Relaxed structures: R-3 MgPSe3(0001) on Fm-3m Mg2Sn(111)

4 cells of MgPSe3(0001) on 7 of Mg2Sn(111), with [11-20] along [2-31]; the film is strained by −1.4% and −1.4% in the plane and +1.1% along its normal. The learned potential PET-MAD placed the film on the substrate, for up to three pairs of terminations. DFT then relaxed up to 6 Å on each side of the interface, with the rest of the substrate held and the rest of the film rigid, and the same atoms of each slab alone.

The interface (108 Mg, 24 P, 72 Se and 42 Sn atoms), relaxed in r2SCAN+rVV10:
246
Lattice="-2.382 12.3774 0 -9.5282 -8.2516 0 0 0 56" pbc="T T F"
Mg -7.144 -4.127 7.532
Mg -9.526 -0.001 7.532
Mg -4.762 -0.001 7.532
Mg -11.908 4.125 7.532
Mg -7.144 4.125 7.532
Mg -2.38 4.125 7.532
Mg -4.762 8.251 7.532
Sn -9.528 -2.752 8.182
Sn -4.764 -2.752 8.182
Sn -7.147 1.374 8.182
Sn -2.382 1.374 8.182
Sn -9.528 5.499 8.182
Sn -4.765 5.5 8.182
Sn -2.382 9.625 8.182
Mg -9.525 -5.503 9.271
Mg -7.143 -1.377 9.271
Mg -2.379 -1.377 9.271
Mg -9.525 2.749 9.271
Mg -4.761 2.749 9.271
Mg -7.143 6.875 9.271
Mg -2.379 6.875 9.271
Mg -9.525 -2.752 11.155
Mg -4.761 -2.752 11.155
Mg -7.143 1.374 11.155
Mg -2.379 1.374 11.155
Mg -9.525 5.5 11.155
Mg -4.761 5.5 11.155
Mg -2.379 9.626 11.155
Sn -9.528 -5.501 12.161
Sn -7.146 -1.375 12.161
Sn -2.382 -1.375 12.161
Sn -9.528 2.751 12.161
Sn -4.764 2.75 12.161
Sn -7.146 6.876 12.161
Sn -2.382 6.876 12.161
Mg -7.146 -4.126 13.133
Mg -9.528 0 13.133
Mg -4.764 0 13.133
Mg 0 0 13.133
Mg -7.146 4.126 13.133
Mg -2.382 4.126 13.133
Mg -4.764 8.252 13.133
Mg -9.528 -5.501 15.078
Mg -7.146 -1.375 15.078
Mg -2.382 -1.375 15.078
Mg -9.528 2.751 15.078
Mg -4.764 2.75 15.078
Mg -7.146 6.876 15.078
Mg -2.382 6.876 15.078
Sn -7.146 -4.126 16.051
Sn -9.528 0 16.051
Sn -4.764 0 16.051
Sn 0 0 16.051
Sn -7.146 4.126 16.051
Sn -2.382 4.126 16.051
Sn -4.764 8.252 16.051
Mg -9.528 -2.751 17.023
Mg -4.764 -2.751 17.023
Mg -7.146 1.375 17.023
Mg -2.382 1.375 17.023
Mg -9.528 5.501 17.023
Mg -4.764 5.501 17.023
Mg -2.382 9.627 17.023
Mg -7.146 -4.126 18.968
Mg -9.528 0 18.968
Mg -4.764 0 18.968
Mg 0 0 18.968
Mg -7.146 4.126 18.968
Mg -2.382 4.126 18.968
Mg -4.764 8.252 18.968
Sn -9.528 -2.751 19.941
Sn -4.764 -2.751 19.941
Sn -7.146 1.375 19.941
Sn -2.382 1.375 19.941
Sn -9.528 5.501 19.941
Sn -4.764 5.501 19.941
Sn -2.382 9.627 19.941
Mg -9.528 -5.501 20.913
Mg -7.146 -1.375 20.913
Mg -2.382 -1.375 20.913
Mg -9.528 2.751 20.913
Mg -4.764 2.75 20.913
Mg -7.146 6.876 20.913
Mg -2.382 6.876 20.913
Mg -9.528 -2.751 22.858
Mg -4.764 -2.751 22.858
Mg -7.146 1.375 22.858
Mg -2.382 1.375 22.858
Mg -9.528 5.501 22.858
Mg -4.764 5.501 22.858
Mg -2.382 9.627 22.858
Sn -9.528 -5.501 23.83
Sn -7.146 -1.375 23.83
Sn -2.382 -1.375 23.83
Sn -9.528 2.751 23.83
Sn -4.764 2.75 23.83
Sn -7.146 6.876 23.83
Sn -2.382 6.876 23.83
Mg -7.148 -4.118 24.886
Mg -9.521 0.002 24.886
Mg -4.759 0.004 24.884
Mg -11.902 4.13 24.897
Mg -7.138 4.124 24.859
Mg -2.385 4.137 24.863
Mg -4.768 8.264 24.863
Mg -9.529 -5.495 26.799
Mg -7.11 -1.361 26.804
Mg -2.36 -1.352 26.797
Mg -9.482 2.748 26.802
Mg -4.728 2.74 26.784
Mg -7.13 6.865 26.776
Mg -2.37 6.888 26.781
Sn -7.093 4.11 27.744
Sn -7.153 -4.122 27.802
Sn -9.492 0.018 27.803
Sn -4.714 0.014 27.794
Sn -11.881 4.14 27.831
Sn -2.391 4.158 27.753
Sn -4.773 8.27 27.755
Mg -4.769 -2.755 28.711
Mg -9.576 -2.719 28.717
Mg -9.442 5.487 28.695
Mg -2.399 9.617 28.686
Mg -7.07 1.398 28.825
Mg -2.339 1.465 28.835
Mg -4.775 5.542 28.759
P -4.528 3.12 31.297
Se -8.558 4.542 31.318
Se -1.314 5.877 31.304
Se -4.951 -4.24 31.371
Se -7.359 -1.771 31.427
Se -3.681 -0.953 31.398
Se -6.399 1.568 31.406
Se -2.265 2.256 31.409
Se -4.958 5.545 31.382
Se -8.398 -5.131 31.478
Se -9.857 1.081 31.563
Se -3.603 8.821 31.562
Se -2.47 11.951 31.652
P -9.311 -0.989 32.062
P -5.665 9.407 32.078
P -10.483 5.182 32.154
Mg -6.918 5.949 33.026
Mg -5.75 -0.32 33.084
Mg -8.124 2.423 33.139
Mg -0.917 3.778 33.079
Mg -3.342 6.613 33.095
Mg -6.909 -3.726 33.248
Mg -2.109 0.393 33.229
Mg -2.12 10.035 33.504
P -4.539 3.139 33.65
P -9.307 -1.023 34.295
P -5.716 9.352 34.309
P -10.43 5.217 34.37
Se -2.99 4.447 34.546
Se -4.2 1.175 34.618
Se -6.434 3.849 34.552
Se -8.93 -3.092 34.887
Se -5.323 -2.316 34.886
Se -7.725 0.351 34.901
Se -8.805 6.589 34.895
Se -5.332 7.28 34.868
Se -0.504 1.784 34.969
Se -9.951 3.176 35.016
Se -1.777 7.837 34.954
Se -4.194 10.757 35.02
Se -8.456 -5.067 38.225
Se -7.252 -1.658 38.224
Se -3.691 -0.942 38.225
Se -9.647 1.121 38.225
Se -6.091 1.783 38.224
Se -2.488 2.467 38.224
Se -8.443 4.53 38.224
Se -4.882 5.247 38.225
Se -1.327 5.909 38.224
Se -7.282 7.972 38.224
Se -3.679 8.656 38.224
Se -2.518 12.098 38.224
P -5.679 -0.273 38.843
P -0.915 3.853 38.843
P -6.87 5.916 38.843
P -2.106 10.042 38.843
Mg -9.252 -0.96 39.932
Mg -4.487 3.166 39.932
Mg -10.443 5.229 39.932
Mg -5.678 9.355 39.932
Mg -6.868 -3.71 39.973
Mg -2.104 0.416 39.973
Mg -8.059 2.479 39.973
Mg -3.295 6.604 39.973
P -5.678 -0.272 41.062
P -0.914 3.854 41.062
P -6.869 5.917 41.062
P -2.105 10.043 41.062
Se -8.869 -3.012 41.68
Se -5.264 -2.328 41.68
Se -7.665 0.399 41.68
Se -4.105 1.114 41.68
Se -0.5 1.798 41.68
Se -10.06 3.176 41.68
Se -6.455 3.861 41.68
Se -2.901 4.525 41.68
Se -8.856 6.588 41.68
Se -5.296 7.302 41.68
Se -1.691 7.987 41.68
Se -4.092 10.713 41.68
Se -8.456 -5.083 44.985
Se -7.278 -1.645 44.985
Se -3.691 -0.957 44.985
Se -9.647 1.106 44.985
Se -6.082 1.806 44.986
Se -2.514 2.481 44.985
Se -8.469 4.543 44.985
Se -4.882 5.231 44.985
Se -1.317 5.932 44.986
Se -7.273 7.995 44.986
Se -3.705 8.669 44.985
Se -2.509 12.121 44.986
P -6.876 -3.704 45.606
P -2.111 0.422 45.606
P -8.067 2.484 45.606
P -3.302 6.61 45.606
Mg -9.257 -0.953 46.716
Mg -5.685 -0.266 46.7
Mg -4.493 3.173 46.716
Mg -0.921 3.86 46.7
Mg -10.448 5.236 46.716
Mg -6.876 5.923 46.7
Mg -5.684 9.362 46.716
Mg -2.112 10.049 46.7
P -6.874 -3.706 47.824
P -2.11 0.419 47.824
P -8.065 2.482 47.824
P -3.301 6.608 47.824
Se -8.86 -3.025 48.439
Se -5.292 -2.327 48.44
Se -7.664 0.422 48.44
Se -4.095 1.1 48.439
Se -0.528 1.799 48.44
Se -10.05 3.163 48.439
Se -6.483 3.862 48.44
Se -2.9 4.548 48.44
Se -8.855 6.61 48.44
Se -5.286 7.289 48.439
Se -1.719 7.988 48.44
Se -4.091 10.736 48.44

The strained slab of R-3 MgPSe3(0001) alone (24 Mg, 24 P and 72 Se atoms), relaxed in r2SCAN+rVV10:
120
Lattice="-2.382 12.3774 0 -9.5282 -8.2516 0 0 0 30.24" pbc="T T F"
Se -8.424 -5.068 6.623
Se -7.229 -1.618 6.623
Se -3.66 -0.941 6.622
Se -9.616 1.121 6.623
Se -6.031 1.81 6.623
Se -2.466 2.508 6.623
Se -8.42 4.57 6.622
Se -4.852 5.247 6.622
Se -1.267 5.937 6.623
Se -7.222 7.999 6.623
Se -3.656 8.697 6.622
Se -2.458 12.125 6.623
P -9.213 -0.937 7.238
P -4.449 3.189 7.238
P -10.404 5.251 7.239
P -5.64 9.378 7.238
Mg -6.831 -3.688 8.34
Mg -2.067 0.438 8.34
Mg -8.022 2.501 8.34
Mg -3.259 6.627 8.34
Mg -5.64 -0.25 8.357
Mg -0.876 3.876 8.357
Mg -6.831 5.939 8.357
Mg -2.067 10.065 8.357
P -9.213 -0.938 9.463
P -4.449 3.188 9.463
P -10.404 5.251 9.463
P -5.64 9.378 9.463
Se -8.806 -2.997 10.078
Se -5.245 -2.323 10.078
Se -7.633 0.444 10.077
Se -4.042 1.129 10.078
Se -0.481 1.803 10.078
Se -9.997 3.191 10.078
Se -6.436 3.866 10.078
Se -2.869 4.571 10.077
Se -8.824 6.633 10.077
Se -5.234 7.318 10.078
Se -1.672 7.992 10.077
Se -4.06 10.76 10.078
Se -8.42 -5.044 13.395
Se -7.216 -1.635 13.393
Se -3.656 -0.919 13.395
Se -9.611 1.144 13.395
Se -6.055 1.806 13.393
Se -2.452 2.49 13.393
Se -8.407 4.553 13.393
Se -4.847 5.27 13.395
Se -1.291 5.932 13.393
Se -7.246 7.995 13.393
Se -3.643 8.679 13.393
Se -2.482 12.121 13.393
P -5.643 -0.25 14.012
P -0.879 3.876 14.012
P -6.834 5.939 14.012
P -2.07 10.065 14.012
Mg -6.832 -3.687 15.143
Mg -9.216 -0.937 15.101
Mg -2.068 0.439 15.143
Mg -8.023 2.502 15.143
Mg -4.452 3.189 15.101
Mg -10.407 5.252 15.101
Mg -3.259 6.627 15.143
Mg -5.643 9.378 15.101
P -5.642 -0.249 16.232
P -0.878 3.877 16.232
P -6.833 5.94 16.232
P -2.069 10.066 16.232
Se -8.833 -2.989 16.85
Se -5.228 -2.305 16.85
Se -7.63 0.422 16.849
Se -4.069 1.137 16.85
Se -0.464 1.821 16.85
Se -10.024 3.199 16.85
Se -6.419 3.884 16.85
Se -2.865 4.548 16.849
Se -8.82 6.611 16.849
Se -5.26 7.325 16.85
Se -1.655 8.01 16.85
Se -4.056 10.736 16.849
Se -8.42 -5.06 20.155
Se -7.242 -1.622 20.155
Se -3.655 -0.934 20.155
Se -9.611 1.129 20.155
Se -6.046 1.829 20.155
Se -2.478 2.503 20.155
Se -8.433 4.566 20.155
Se -4.846 5.255 20.155
Se -1.282 5.955 20.155
Se -7.237 8.018 20.155
Se -3.669 8.692 20.155
Se -2.473 12.144 20.155
P -6.84 -3.681 20.775
P -2.076 0.445 20.775
P -8.031 2.507 20.775
P -3.267 6.633 20.775
Mg -9.221 -0.93 21.886
Mg -5.649 -0.243 21.869
Mg -4.457 3.196 21.886
Mg -0.885 3.883 21.869
Mg -10.412 5.259 21.886
Mg -6.84 5.946 21.869
Mg -5.648 9.385 21.886
Mg -2.076 10.072 21.869
P -6.838 -3.683 22.993
P -2.074 0.442 22.993
P -8.029 2.505 22.993
P -3.265 6.631 22.993
Se -8.824 -3.002 23.609
Se -5.256 -2.304 23.609
Se -7.629 0.445 23.609
Se -4.059 1.123 23.609
Se -0.492 1.822 23.609
Se -10.015 3.186 23.609
Se -6.447 3.885 23.609
Se -2.864 4.571 23.609
Se -8.819 6.633 23.609
Se -5.25 7.312 23.609
Se -1.683 8.011 23.609
Se -4.055 10.759 23.609
